Relaxed structures from a DFT study of SiF3N(CH3)2 adsorbed on Si-terminated NiSi2(111)

They can include metastable forms and reference structures, such as a clean host or a free molecule. Learned potentials proposed many of the starting structures, and made any amorphous part.

A slab (C2F3H6NNi36Si73), relaxed in rev-vdW-DF2 with the first 54 atoms held:
121
Lattice="11.5344 0 0 -5.7672 9.9891 0 0 0 30" pbc="T T F"
Si 0 2.22 6
Si 3.845 2.22 6
Si 7.69 2.22 6
Si -1.922 5.55 6
Si 1.922 5.55 6
Si 5.767 5.55 6
Si -3.845 8.879 6
Si 0 8.879 6
Si 3.845 8.879 6
Ni 1.922 1.11 6.785
Ni 5.767 1.11 6.785
Ni 9.612 1.11 6.785
Ni 0 4.44 6.785
Ni 3.845 4.44 6.785
Ni 7.69 4.44 6.785
Ni -1.922 7.769 6.785
Ni 1.922 7.769 6.785
Ni 5.767 7.769 6.785
Si 0 0 7.57
Si 3.845 0 7.57
Si 7.69 0 7.57
Si -1.922 3.33 7.57
Si 1.922 3.33 7.57
Si 5.767 3.33 7.57
Si -3.845 6.659 7.57
Si 0 6.659 7.57
Si 3.845 6.659 7.57
Si 1.922 1.11 9.139
Si 5.767 1.11 9.139
Si 9.612 1.11 9.139
Si 0 4.44 9.139
Si 3.845 4.44 9.139
Si 7.69 4.44 9.139
Si -1.922 7.769 9.139
Si 1.922 7.769 9.139
Si 5.767 7.769 9.139
Ni 0 0 9.924
Ni 3.845 0 9.924
Ni 7.69 0 9.924
Ni -1.922 3.33 9.924
Ni 1.922 3.33 9.924
Ni 5.767 3.33 9.924
Ni -3.845 6.659 9.924
Ni 0 6.659 9.924
Ni 3.845 6.659 9.924
Si 0 2.22 10.709
Si 3.845 2.22 10.709
Si 7.69 2.22 10.709
Si -1.922 5.55 10.709
Si 1.922 5.55 10.709
Si 5.767 5.55 10.709
Si -3.845 8.879 10.709
Si 0 8.879 10.709
Si 3.845 8.879 10.709
Si -1.888 3.31 12.271
Si 1.956 3.31 12.272
Si 5.802 3.31 12.271
Si -3.811 6.64 12.273
Si 0.034 6.64 12.271
Si 3.879 6.64 12.271
Si -5.734 9.97 12.271
Si -1.888 9.969 12.271
Si 1.957 9.969 12.271
Ni 0.036 2.198 13.064
Ni 3.882 2.198 13.062
Ni 7.727 2.198 13.065
Ni -1.885 5.528 13.066
Ni 1.959 5.529 13.063
Ni 5.804 5.528 13.065
Ni -3.809 8.86 13.066
Ni 0.037 8.858 13.064
Ni 3.881 8.858 13.065
Si 5.806 1.088 13.849
Si 7.728 4.417 13.85
Si -1.884 7.748 13.849
Si 1.962 1.09 13.855
Si 9.652 1.087 13.851
Si 0.041 4.416 13.853
Si 3.883 4.416 13.852
Si 1.962 7.746 13.851
Si 5.806 7.747 13.851
Si 0.05 2.186 15.443
Si 3.905 2.185 15.442
Si 7.747 2.189 15.442
Si -1.864 5.516 15.445
Si 1.98 5.522 15.442
Si 5.821 5.516 15.444
Si 0.055 8.848 15.441
Si 3.901 8.846 15.444
Si -3.79 8.852 15.444
Ni 1.977 1.086 16.165
Ni 5.825 1.077 16.156
Ni 9.666 1.076 16.159
Ni 0.062 4.405 16.163
Ni 3.899 4.405 16.16
Ni 7.746 4.408 16.158
Ni -1.869 7.739 16.157
Ni 1.979 7.738 16.16
Ni 5.823 7.736 16.158
Si -1.867 3.297 16.887
Si 1.982 3.303 16.887
Si 5.824 3.297 16.881
Si -3.79 6.627 16.878
Si 0.055 6.633 16.875
Si 3.9 6.625 16.888
Si -5.712 9.955 16.882
Si -1.868 9.96 16.886
Si 1.977 9.958 16.882
H 0.01 2.269 19.266
H 0.111 4.715 19.358
F 4.008 2.068 19.683
H 1.416 1.306 19.783
N 1.678 3.408 19.87
H 1.591 5.524 19.928
C 0.834 2.213 19.997
F 4.062 4.651 19.981
C 0.937 4.655 20.085
Si 3.303 3.315 20.365
H 0.395 2.131 21.008
H 0.509 4.705 21.103
F 3.494 3.119 21.932

A slab (C2F3H6NNi36Si73), relaxed in rev-vdW-DF2 with the first 54 atoms held:
121
Lattice="11.5344 0 0 -5.7672 9.9891 0 0 0 30" pbc="T T F"
Si 0 2.22 6
Si 3.845 2.22 6
Si 7.69 2.22 6
Si -1.922 5.55 6
Si 1.922 5.55 6
Si 5.767 5.55 6
Si -3.845 8.879 6
Si 0 8.879 6
Si 3.845 8.879 6
Ni 1.922 1.11 6.785
Ni 5.767 1.11 6.785
Ni 9.612 1.11 6.785
Ni 0 4.44 6.785
Ni 3.845 4.44 6.785
Ni 7.69 4.44 6.785
Ni -1.922 7.769 6.785
Ni 1.922 7.769 6.785
Ni 5.767 7.769 6.785
Si 0 0 7.57
Si 3.845 0 7.57
Si 7.69 0 7.57
Si -1.922 3.33 7.57
Si 1.922 3.33 7.57
Si 5.767 3.33 7.57
Si -3.845 6.659 7.57
Si 0 6.659 7.57
Si 3.845 6.659 7.57
Si 1.922 1.11 9.139
Si 5.767 1.11 9.139
Si 9.612 1.11 9.139
Si 0 4.44 9.139
Si 3.845 4.44 9.139
Si 7.69 4.44 9.139
Si -1.922 7.769 9.139
Si 1.922 7.769 9.139
Si 5.767 7.769 9.139
Ni 0 0 9.924
Ni 3.845 0 9.924
Ni 7.69 0 9.924
Ni -1.922 3.33 9.924
Ni 1.922 3.33 9.924
Ni 5.767 3.33 9.924
Ni -3.845 6.659 9.924
Ni 0 6.659 9.924
Ni 3.845 6.659 9.924
Si 0 2.22 10.709
Si 3.845 2.22 10.709
Si 7.69 2.22 10.709
Si -1.922 5.55 10.709
Si 1.922 5.55 10.709
Si 5.767 5.55 10.709
Si -3.845 8.879 10.709
Si 0 8.879 10.709
Si 3.845 8.879 10.709
Si -1.888 3.31 12.271
Si 1.957 3.31 12.273
Si 5.801 3.31 12.271
Si -3.811 6.64 12.271
Si 0.034 6.64 12.271
Si 3.879 6.64 12.271
Si -5.733 9.969 12.271
Si -1.889 9.969 12.271
Si 1.956 9.97 12.272
Ni 0.037 2.198 13.065
Ni 3.882 2.197 13.066
Ni 7.726 2.2 13.062
Ni -1.886 5.529 13.064
Ni 1.959 5.529 13.067
Ni 5.804 5.529 13.064
Ni -3.808 8.857 13.065
Ni 0.036 8.857 13.063
Ni 3.882 8.857 13.063
Si 0.038 4.417 13.85
Si 3.885 4.416 13.849
Si 7.729 4.417 13.849
Si 1.961 1.087 13.851
Si 5.809 1.086 13.855
Si 9.65 1.087 13.852
Si -1.883 7.747 13.851
Si 1.962 7.749 13.853
Si 5.806 7.747 13.851
Si 0.053 2.187 15.444
Si 3.904 2.184 15.444
Si 7.744 2.193 15.442
Si -1.866 5.519 15.443
Si 1.977 5.522 15.445
Si 5.822 5.516 15.44
Si -3.791 8.849 15.444
Si 0.05 8.844 15.442
Si 3.905 8.847 15.441
Ni 1.977 1.079 16.158
Ni 5.828 1.073 16.166
Ni 9.664 1.078 16.16
Ni 0.056 4.409 16.157
Ni 3.9 4.405 16.156
Ni 7.744 4.41 16.155
Ni -1.869 7.737 16.159
Ni 1.979 7.745 16.163
Ni 5.824 7.737 16.159
Si -1.868 3.299 16.881
Si 1.977 3.298 16.878
Si 5.824 3.296 16.885
Si -3.79 6.626 16.882
Si 0.054 6.629 16.887
Si 3.904 6.624 16.873
Si -5.714 9.958 16.889
Si -1.869 9.958 16.883
Si 1.984 9.959 16.887
H 2.359 7.667 19.349
H 0.151 8.717 19.267
F 7.613 2.365 19.679
H 5.724 0.422 19.782
H 3.772 8.604 19.895
N 1.94 9.666 19.855
F 9.92 1.205 19.98
C 0.491 9.475 19.994
C 2.701 8.43 20.068
Si 8.382 1.156 20.358
H 0.221 9.125 21.007
H 2.558 8.034 21.09
F 8.292 1.408 21.927

A slab (C2F3H6NNi36Si73), relaxed in rev-vdW-DF2 with the first 54 atoms held:
121
Lattice="11.5344 0 0 -5.7672 9.9891 0 0 0 30" pbc="T T F"
Si 0 2.22 6
Si 3.845 2.22 6
Si 7.69 2.22 6
Si -1.922 5.55 6
Si 1.922 5.55 6
Si 5.767 5.55 6
Si -3.845 8.879 6
Si 0 8.879 6
Si 3.845 8.879 6
Ni 1.922 1.11 6.785
Ni 5.767 1.11 6.785
Ni 9.612 1.11 6.785
Ni 0 4.44 6.785
Ni 3.845 4.44 6.785
Ni 7.69 4.44 6.785
Ni -1.922 7.769 6.785
Ni 1.922 7.769 6.785
Ni 5.767 7.769 6.785
Si 0 0 7.57
Si 3.845 0 7.57
Si 7.69 0 7.57
Si -1.922 3.33 7.57
Si 1.922 3.33 7.57
Si 5.767 3.33 7.57
Si -3.845 6.659 7.57
Si 0 6.659 7.57
Si 3.845 6.659 7.57
Si 1.922 1.11 9.139
Si 5.767 1.11 9.139
Si 9.612 1.11 9.139
Si 0 4.44 9.139
Si 3.845 4.44 9.139
Si 7.69 4.44 9.139
Si -1.922 7.769 9.139
Si 1.922 7.769 9.139
Si 5.767 7.769 9.139
Ni 0 0 9.924
Ni 3.845 0 9.924
Ni 7.69 0 9.924
Ni -1.922 3.33 9.924
Ni 1.922 3.33 9.924
Ni 5.767 3.33 9.924
Ni -3.845 6.659 9.924
Ni 0 6.659 9.924
Ni 3.845 6.659 9.924
Si 0 2.22 10.709
Si 3.845 2.22 10.709
Si 7.69 2.22 10.709
Si -1.922 5.55 10.709
Si 1.922 5.55 10.709
Si 5.767 5.55 10.709
Si -3.845 8.879 10.709
Si 0 8.879 10.709
Si 3.845 8.879 10.709
Si -1.888 3.31 12.272
Si 1.957 3.309 12.271
Si 5.801 3.31 12.271
Si -3.811 6.64 12.271
Si 0.034 6.639 12.271
Si 3.878 6.639 12.273
Si -5.733 9.969 12.271
Si -1.888 9.97 12.271
Si 1.957 9.969 12.271
Ni 0.038 2.198 13.063
Ni 3.882 2.198 13.065
Ni 7.726 2.198 13.063
Ni -1.885 5.529 13.063
Ni 1.958 5.526 13.066
Ni 5.804 5.528 13.065
Ni -3.808 8.859 13.065
Ni 0.037 8.858 13.064
Ni 3.882 8.859 13.067
Si -1.883 7.746 13.849
Si 1.961 7.746 13.849
Si 5.807 7.746 13.85
Si 1.962 1.088 13.851
Si 5.807 1.087 13.851
Si 9.651 1.089 13.853
Si 0.037 4.416 13.854
Si 3.884 4.417 13.851
Si 7.73 4.417 13.852
Si 0.061 2.184 15.442
Si 3.902 2.189 15.443
Si 7.74 2.187 15.442
Si -1.867 5.523 15.442
Si 1.974 5.514 15.443
Si 5.825 5.517 15.444
Si -3.79 8.848 15.443
Si 0.055 8.846 15.441
Si 3.901 8.851 15.445
Ni 1.981 1.077 16.159
Ni 5.822 1.078 16.16
Ni 9.668 1.085 16.163
Ni 0.05 4.402 16.165
Ni 3.902 4.408 16.158
Ni 7.749 4.407 16.16
Ni -1.866 7.739 16.156
Ni 1.978 7.734 16.156
Ni 5.822 7.738 16.158
Si -1.873 3.298 16.887
Si 1.98 3.299 16.881
Si 5.824 3.299 16.889
Si -3.789 6.629 16.882
Si 0.054 6.625 16.886
Si 3.901 6.627 16.878
Si -5.711 9.958 16.886
Si -1.866 9.956 16.882
Si 1.975 9.954 16.875
H -0.002 2.099 19.262
H 9.353 0.987 19.354
F -1.79 5.683 19.68
H 0.147 3.797 19.78
H 7.92 1.881 19.916
N 9.721 2.995 19.864
C -0.359 2.845 19.993
F 7.468 4.463 19.981
C 8.997 1.738 20.079
Si -2.529 4.456 20.361
H -0.073 2.501 21.003
H 9.16 1.343 21.098
F -2.449 4.717 21.93

A slab (C2F3H6NNi36Si73), relaxed in rev-vdW-DF2 with the first 54 atoms held:
121
Lattice="11.5344 0 0 -5.7672 9.9891 0 0 0 30" pbc="T T F"
Si 0 2.22 6
Si 3.845 2.22 6
Si 7.69 2.22 6
Si -1.922 5.55 6
Si 1.922 5.55 6
Si 5.767 5.55 6
Si -3.845 8.879 6
Si 0 8.879 6
Si 3.845 8.879 6
Ni 1.922 1.11 6.785
Ni 5.767 1.11 6.785
Ni 9.612 1.11 6.785
Ni 0 4.44 6.785
Ni 3.845 4.44 6.785
Ni 7.69 4.44 6.785
Ni -1.922 7.769 6.785
Ni 1.922 7.769 6.785
Ni 5.767 7.769 6.785
Si 0 0 7.57
Si 3.845 0 7.57
Si 7.69 0 7.57
Si -1.922 3.33 7.57
Si 1.922 3.33 7.57
Si 5.767 3.33 7.57
Si -3.845 6.659 7.57
Si 0 6.659 7.57
Si 3.845 6.659 7.57
Si 1.922 1.11 9.139
Si 5.767 1.11 9.139
Si 9.612 1.11 9.139
Si 0 4.44 9.139
Si 3.845 4.44 9.139
Si 7.69 4.44 9.139
Si -1.922 7.769 9.139
Si 1.922 7.769 9.139
Si 5.767 7.769 9.139
Ni 0 0 9.924
Ni 3.845 0 9.924
Ni 7.69 0 9.924
Ni -1.922 3.33 9.924
Ni 1.922 3.33 9.924
Ni 5.767 3.33 9.924
Ni -3.845 6.659 9.924
Ni 0 6.659 9.924
Ni 3.845 6.659 9.924
Si 0 2.22 10.709
Si 3.845 2.22 10.709
Si 7.69 2.22 10.709
Si -1.922 5.55 10.709
Si 1.922 5.55 10.709
Si 5.767 5.55 10.709
Si -3.845 8.879 10.709
Si 0 8.879 10.709
Si 3.845 8.879 10.709
Si -1.889 3.31 12.272
Si 1.956 3.31 12.271
Si 5.801 3.31 12.271
Si -3.811 6.64 12.271
Si 0.033 6.64 12.271
Si 3.878 6.639 12.273
Si -5.733 9.969 12.271
Si -1.888 9.969 12.271
Si 1.956 9.969 12.271
Ni 0.038 2.198 13.062
Ni 3.882 2.198 13.064
Ni 7.725 2.198 13.063
Ni -1.886 5.529 13.064
Ni 1.957 5.528 13.066
Ni 5.805 5.528 13.066
Ni -3.807 8.857 13.065
Ni 0.036 8.858 13.065
Ni 3.881 8.858 13.066
Si 1.961 1.087 13.849
Si 3.882 4.417 13.849
Si 5.806 7.747 13.85
Si 5.806 1.087 13.851
Si 9.652 1.088 13.852
Si 0.037 4.415 13.855
Si 7.73 4.415 13.853
Si -1.883 7.746 13.851
Si 1.961 7.747 13.851
Si 0.06 2.185 15.442
Si 3.899 2.188 15.44
Si 7.742 2.183 15.442
Si -1.868 5.523 15.443
Si 1.972 5.516 15.444
Si 5.826 5.515 15.445
Si -3.79 8.845 15.442
Si 0.056 8.847 15.444
Si 3.9 8.849 15.444
Ni 1.98 1.077 16.156
Ni 5.822 1.077 16.159
Ni 9.669 1.08 16.16
Ni 0.048 4.404 16.166
Ni 3.897 4.408 16.156
Ni 7.75 4.403 16.164
Ni -1.866 7.739 16.159
Ni 1.978 7.737 16.158
Ni 5.823 7.736 16.158
Si -1.87 3.291 16.887
Si 1.975 3.297 16.885
Si 5.817 3.296 16.874
Si -3.789 6.627 16.887
Si 0.056 6.628 16.883
Si 3.9 6.628 16.878
Si -5.711 9.956 16.881
Si -1.868 9.957 16.882
Si 1.979 9.958 16.889
H -2.033 5.495 19.268
H 7.479 4.122 19.353
F 0.248 2.196 19.681
H -0.473 4.807 19.782
H 7.572 2.43 19.902
N 9.416 3.473 19.859
F 9.614 0.791 19.978
C -1.55 4.82 19.995
C 7.965 3.442 20.072
Si -1.185 2.141 20.359
H -1.714 5.231 21.008
H 7.696 3.768 21.094
F -0.922 2.087 21.928

A slab (C2F3H6NNi36Si73), relaxed in rev-vdW-DF2 with the first 54 atoms held:
121
Lattice="11.5344 0 0 -5.7672 9.9891 0 0 0 30" pbc="T T F"
Si 0 2.22 6
Si 3.845 2.22 6
Si 7.69 2.22 6
Si -1.922 5.55 6
Si 1.922 5.55 6
Si 5.767 5.55 6
Si -3.845 8.879 6
Si 0 8.879 6
Si 3.845 8.879 6
Ni 1.922 1.11 6.785
Ni 5.767 1.11 6.785
Ni 9.612 1.11 6.785
Ni 0 4.44 6.785
Ni 3.845 4.44 6.785
Ni 7.69 4.44 6.785
Ni -1.922 7.769 6.785
Ni 1.922 7.769 6.785
Ni 5.767 7.769 6.785
Si 0 0 7.57
Si 3.845 0 7.57
Si 7.69 0 7.57
Si -1.922 3.33 7.57
Si 1.922 3.33 7.57
Si 5.767 3.33 7.57
Si -3.845 6.659 7.57
Si 0 6.659 7.57
Si 3.845 6.659 7.57
Si 1.922 1.11 9.139
Si 5.767 1.11 9.139
Si 9.612 1.11 9.139
Si 0 4.44 9.139
Si 3.845 4.44 9.139
Si 7.69 4.44 9.139
Si -1.922 7.769 9.139
Si 1.922 7.769 9.139
Si 5.767 7.769 9.139
Ni 0 0 9.924
Ni 3.845 0 9.924
Ni 7.69 0 9.924
Ni -1.922 3.33 9.924
Ni 1.922 3.33 9.924
Ni 5.767 3.33 9.924
Ni -3.845 6.659 9.924
Ni 0 6.659 9.924
Ni 3.845 6.659 9.924
Si 0 2.22 10.709
Si 3.845 2.22 10.709
Si 7.69 2.22 10.709
Si -1.922 5.55 10.709
Si 1.922 5.55 10.709
Si 5.767 5.55 10.709
Si -3.845 8.879 10.709
Si 0 8.879 10.709
Si 3.845 8.879 10.709
Si -1.888 3.31 12.271
Si 1.957 3.31 12.272
Si 5.802 3.309 12.271
Si -3.811 6.639 12.273
Si 0.034 6.64 12.271
Si 3.879 6.639 12.271
Si -5.733 9.969 12.271
Si -1.888 9.969 12.271
Si 1.957 9.969 12.271
Ni 0.037 2.198 13.063
Ni 3.883 2.198 13.063
Ni 7.727 2.198 13.065
Ni -1.885 5.528 13.065
Ni 1.96 5.529 13.063
Ni 5.804 5.526 13.066
Ni -3.807 8.859 13.067
Ni 0.037 8.859 13.065
Ni 3.882 8.858 13.064
Si -1.882 7.746 13.85
Si 1.962 7.746 13.849
Si 5.806 7.745 13.849
Si 1.962 1.089 13.853
Si 5.807 1.088 13.851
Si 9.652 1.087 13.851
Si 0.041 4.417 13.852
Si 3.882 4.415 13.854
Si 7.73 4.417 13.851
Si 0.051 2.187 15.442
Si 3.906 2.184 15.441
Si 7.748 2.189 15.443
Si -1.864 5.517 15.444
Si 1.979 5.522 15.442
Si 5.82 5.514 15.443
Si 0.055 8.847 15.443
Si 3.901 8.846 15.441
Si -3.788 8.851 15.445
Ni 1.979 1.084 16.163
Ni 5.826 1.077 16.158
Ni 9.667 1.078 16.16
Ni 0.06 4.407 16.16
Ni 3.896 4.402 16.165
Ni 7.747 4.408 16.158
Ni -1.867 7.738 16.158
Ni 1.979 7.739 16.156
Ni 5.823 7.734 16.156
Si -1.865 3.298 16.889
Si 1.973 3.298 16.887
Si 5.826 3.299 16.88
Si -3.788 6.627 16.878
Si 0.056 6.629 16.882
Si 3.899 6.624 16.886
Si -5.714 9.954 16.875
Si -1.865 9.958 16.886
Si 1.979 9.956 16.882
H 3.862 2.107 19.259
H 1.691 0.978 19.355
F 2.05 5.677 19.68
H 3.999 3.805 19.779
H 0.252 1.862 19.917
N 2.045 2.989 19.864
C 3.501 2.849 19.992
F -0.218 4.441 19.983
C 1.33 1.726 20.079
Si 1.32 4.446 20.362
H 3.79 2.506 21.002
H 1.496 1.333 21.099
F 1.399 4.707 21.93
